Relaxed surfaces of GaFO2H2 (P212121)

Miller indices refer to the conventional cell with roughly a = 5.0 Å, b = 5.3 Å, c = 7.3 Å. A slab's termination, or an adsorbate's site, needn't be the most stable one. Unless it was free, the lattice is the bulk crystal's, which may come from another functional.

A (100) slab (12 F, 12 Ga, 24 H and 24 O atoms), relaxed in r2SCAN+rVV10:
72
Lattice="5.2456 0 0 0 7.3696 0 0 0 28.3412" pbc="T T F"
H 4.243 0.055 5.919
O 4.502 6.714 6.512
H 3.818 5.059 6.705
O 3.737 4.125 6.986
F 5.078 1.841 7.385
H 2.359 3.699 7.911
Ga 5.193 7.35 8.037
Ga 5.111 3.672 8.059
H 1.806 1.37 8.478
O 1.682 3.347 8.568
O 1.685 0.416 8.654
F 0.199 5.528 8.663
O 4.251 0.466 9.619
H 4.286 2.15 9.736
O 4.231 3.138 9.658
F 2.782 5.521 9.822
H 4.914 0.153 10.297
Ga 2.496 3.694 10.363
Ga 2.518 7.354 10.36
H 0.109 3.826 10.611
F 2.245 1.844 10.917
O 0.813 4.144 11.233
H 0.734 5.904 11.153
O 0.812 6.886 11.245
O 3.426 4.156 12.064
O 3.416 6.932 12.07
H 3.349 5.135 12.153
F 4.933 1.84 12.307
H 2.732 7.225 12.723
Ga 5.135 3.683 12.918
Ga 5.119 7.367 12.916
H 2.277 3.519 13.083
F 0.079 5.525 13.516
H 1.649 1.469 13.681
O 1.596 3.226 13.745
O 1.583 0.486 13.764
O 4.219 0.458 14.596
O 4.206 3.199 14.577
H 4.272 2.216 14.661
F 2.702 5.529 14.825
H 4.9 0.166 15.258
Ga 2.512 0.002 15.423
Ga 2.496 3.688 15.426
H 0.109 3.829 15.618
F 2.31 1.844 16.034
H 0.726 5.919 16.188
O 0.794 4.122 16.272
O 0.803 6.899 16.277
O 3.435 4.169 17.096
O 3.436 6.91 17.108
H 3.357 5.151 17.188
F 4.868 1.841 17.424
H 2.732 7.228 17.73
H 2.291 3.532 18.044
Ga 5.141 3.7 17.981
Ga 5.118 7.361 17.978
F 0.16 5.533 18.519
H 1.663 1.535 18.605
O 1.608 0.547 18.683
O 1.629 3.218 18.722
O 4.307 3.269 19.687
F 2.822 5.526 19.678
O 4.305 0.338 19.773
H 4.429 2.315 19.863
Ga 2.488 0.013 20.283
Ga 2.57 3.704 20.305
H 4.982 7.356 20.43
F 2.455 1.843 20.956
O 1.114 6.929 21.355
H 1.195 5.996 21.636
O 1.879 4.34 21.829
H 1.62 3.63 22.422

A (010) slab (8 F, 8 Ga, 16 H and 16 O atoms), relaxed in r2SCAN+rVV10:
48
Lattice="5.0793 0 0 0 7.3696 0 0 0 23.6109" pbc="T T F"
H 0.105 0.515 6.168
O 4.68 7.113 6.442
H 0.217 4.923 6.578
O 0.23 4.024 6.942
F 3.2 5.544 7.869
H 1.503 3.629 7.958
Ga 3.9 7.353 8.029
Ga 3.941 3.778 8.108
F 4.407 1.891 8.187
H 2.111 1.456 8.646
O 2.166 3.29 8.642
O 2.237 0.491 8.771
O 4.844 6.874 9.619
O 4.784 4.199 9.75
H 4.756 5.893 9.726
Ga 1.429 3.688 10.45
H 4.146 3.865 10.448
F 2.038 5.514 10.358
Ga 1.437 0.004 10.482
H 3.789 0.169 10.748
F 0.835 1.859 10.67
H 3.168 2.224 11.321
O 3.114 0.45 11.414
O 3.081 3.209 11.369
O 0.542 4.161 12.242
O 0.574 6.92 12.197
H 0.628 5.145 12.29
F 3.375 5.511 12.941
H 1.249 7.2 12.863
Ga 3.977 7.365 13.129
H 1.606 3.505 13.163
Ga 3.968 3.682 13.161
F 4.578 1.855 13.253
H 2.217 1.476 13.885
O 2.244 3.171 13.861
O 2.305 0.495 13.991
O 4.777 6.879 14.84
O 4.706 4.079 14.969
H 4.651 5.914 14.964
F 1.868 5.479 15.424
Ga 1.402 3.592 15.503
Ga 1.361 0.017 15.581
F 0.661 1.826 15.741
H 4.042 3.741 15.653
O 2.77 3.346 16.669
H 2.756 2.446 17.033
O 2.141 0.256 17.169
H 2.644 6.854 17.443

A (011) slab (12 F, 12 Ga, 24 H and 24 O atoms), relaxed in r2SCAN+rVV10:
72
Lattice="5.0793 0 0 0 9.0459 0 0 0 26.6399" pbc="T T F"
H 0.355 6.286 6.573
O 1.185 6.728 6.798
F 4.222 4.413 7.081
O 0.15 1.989 7.572
H 0.95 2.534 7.707
H 1.938 4.637 7.817
H 0.253 1.144 8.154
Ga 3.791 3.129 8.242
Ga 1.093 7.555 8.363
O 2.015 3.915 8.471
F 3.032 1.466 8.815
O 2.854 7.683 9.029
O 0.272 8.991 9.08
F 0.459 6.083 9.387
H 3.055 6.834 9.478
O 4.616 3.594 9.866
Ga 3.746 0.035 10.076
Ga 1.216 4.528 10.219
H 3.564 4.772 10.317
H 1.364 0.128 10.351
H 4.557 2.786 10.461
O 2.896 5.433 10.627
O 2.039 0.227 11.08
F 1.854 2.932 11.062
O 4.571 1.396 11.256
F 4.322 7.7 11.372
O 0.367 5.164 11.865
H 3.913 1.539 11.985
H 1.972 7.758 12.071
H 1.021 5.809 12.239
Ga 1.203 1.535 12.258
Ga 3.746 6.09 12.263
O 2.061 7.009 12.708
H 0.422 3.783 12.853
F 3.123 4.485 13.176
O 2.866 1.711 13.286
O 0.326 2.932 13.354
F 0.584 0.158 13.464
H 2.962 0.86 13.787
O 4.6 6.68 13.932
Ga 3.742 3.107 14.382
Ga 1.207 7.598 14.377
H 3.56 7.879 14.401
H 4.511 5.931 14.569
H 1.373 3.103 14.655
O 2.907 8.524 14.775
F 1.782 5.989 15.268
O 2.031 3.246 15.384
F 4.394 1.711 15.577
O 4.579 4.415 15.56
O 0.356 8.255 16.013
H 2.017 1.857 16.179
H 3.903 4.515 16.289
H 1.024 8.916 16.323
Ga 3.756 0.115 16.421
Ga 1.206 4.608 16.564
O 2.076 1.049 16.774
H 0.515 6.855 17.162
F 2.999 7.606 17.253
O 2.812 4.698 17.559
O 0.314 6.005 17.611
F 0.492 3.176 17.825
O 4.554 0.728 18.169
Ga 3.632 6.134 18.277
Ga 1.252 1.513 18.398
H 2.792 3.499 18.486
H 4.478 0.006 18.823
H 3.49 2.109 18.933
O 2.69 2.654 19.068
F 1.682 0.23 19.559
O 3.724 6.96 19.842
H 2.895 7.403 20.066

A (001) slab (8 F, 8 Ga, 16 H and 16 O atoms), relaxed in r2SCAN+rVV10:
48
Lattice="5.0793 0 0 0 5.2456 0 0 0 28.6909" pbc="T T F"
F 3.081 4.981 7.067
H 0.717 4.49 7.434
O 4.751 1.691 8.348
H 4.061 2.377 8.306
O 0.427 4.295 8.339
Ga 3.774 0.018 8.704
H 1.451 0.295 9.029
Ga 1.192 2.656 9.027
O 2.103 0.99 9.278
O 2.888 3.564 9.301
H 3.091 3.428 10.253
F 4.395 0.166 10.609
F 0.582 2.84 10.776
H 2.082 0.871 11.052
O 2.165 0.921 12.034
O 2.981 3.514 12.07
H 3.646 2.835 12.348
Ga 3.842 5.225 12.459
Ga 1.304 2.621 12.574
H 1.109 5.013 12.702
O 4.707 1.68 12.99
O 0.444 4.334 12.978
H 4.598 1.737 13.972
F 3.192 5.045 14.303
F 1.887 2.422 14.388
H 0.481 4.36 14.719
O 4.635 1.711 15.713
O 0.372 4.303 15.701
H 3.97 2.39 15.989
Ga 3.776 5.243 16.117
Ga 1.238 2.603 16.232
H 1.433 0.212 16.343
O 2.098 0.891 16.621
O 2.914 3.544 16.657
H 2.998 3.494 17.639
F 4.497 0.217 17.915
F 0.685 2.789 18.082
H 1.988 0.806 18.438
O 2.191 0.941 19.39
O 2.976 3.613 19.413
Ga 3.887 0.033 19.664
H 3.629 2.918 19.662
Ga 1.306 2.641 19.986
O 0.329 4.313 20.343
O 4.653 1.672 20.352
H 1.018 5 20.385
H 4.362 1.867 21.257
F 1.998 2.358 21.624

A (100) slab (16 F, 16 Ga, 32 H and 32 O atoms), relaxed in r2SCAN+rVV10 with the first 32 atoms held:
96
Lattice="5.2456 0 0 0 7.3696 0 0 0 33.4205" pbc="T T F"
F 0.222 5.521 13.547
H 1.788 1.496 13.667
O 1.732 3.199 13.726
O 1.722 0.494 13.752
O 4.354 0.486 14.615
O 4.344 3.191 14.589
H 4.411 2.189 14.674
F 2.845 5.533 14.795
H 5.045 0.163 15.278
Ga 2.632 0.005 15.444
Ga 2.614 3.69 15.436
H 0.2 3.848 15.603
F 2.401 1.848 16.086
H 0.835 5.874 16.206
O 0.891 4.171 16.266
O 0.901 6.876 16.292
O 3.524 4.178 17.129
H 3.458 5.18 17.214
O 3.514 6.883 17.155
F 5.024 1.837 17.334
H 2.823 7.207 17.817
Ga 0.009 3.68 17.976
Ga 5.237 7.365 17.984
H 2.422 3.522 18.143
F 0.222 5.521 18.626
H 1.788 1.496 18.746
O 1.722 0.494 18.832
O 1.732 3.199 18.805
O 4.354 0.486 19.695
O 4.344 3.191 19.668
H 4.411 2.189 19.754
F 2.845 5.533 19.874
H 4.38 0.054 5.931
O 4.636 6.714 6.525
H 3.952 5.057 6.71
O 3.869 4.123 6.99
F 5.208 1.841 7.398
H 2.49 3.694 7.918
Ga 5.241 3.673 8.066
Ga 0.078 7.35 8.052
H 1.94 1.367 8.489
O 1.812 3.347 8.577
O 1.817 0.413 8.667
F 0.327 5.526 8.677
O 4.384 0.468 9.634
H 4.418 2.154 9.749
O 4.36 3.142 9.667
F 2.914 5.522 9.833
H 5.046 0.154 10.312
Ga 2.623 3.695 10.37
Ga 2.651 7.355 10.375
H 0.237 3.84 10.618
F 2.373 1.846 10.926
O 0.943 4.15 11.241
H 0.87 5.901 11.166
O 0.946 6.884 11.258
O 3.557 4.157 12.074
O 3.553 6.926 12.084
H 3.479 5.137 12.166
F 5.053 1.84 12.309
H 2.867 7.219 12.738
Ga 0.02 3.68 12.925
Ga 0.006 7.367 12.93
H 2.419 3.51 13.076
H 5.042 0.175 20.344
Ga 2.642 0.005 20.496
Ga 2.629 3.687 20.491
H 0.245 3.835 20.682
F 2.43 1.845 21.111
O 0.93 4.129 21.336
H 0.856 5.918 21.254
O 0.934 6.898 21.346
O 3.569 4.171 22.163
O 3.565 6.904 22.18
H 3.492 5.153 22.255
F 4.996 1.838 22.495
H 2.86 7.215 22.802
Ga 0.028 3.7 23.046
Ga 0 7.359 23.05
H 2.423 3.531 23.108
F 0.291 5.532 23.588
H 1.795 1.53 23.672
O 1.737 0.543 23.754
O 1.761 3.217 23.787
F 2.95 5.528 24.744
O 4.435 0.338 24.843
O 4.44 3.272 24.754
H 4.563 2.318 24.932
Ga 2.618 0.012 25.355
Ga 2.701 3.705 25.369
H 5.113 7.36 25.502
F 2.585 1.843 26.022
O 1.246 6.931 26.43
H 1.329 5.998 26.71
O 2.014 4.34 26.895
H 1.757 3.631 27.49
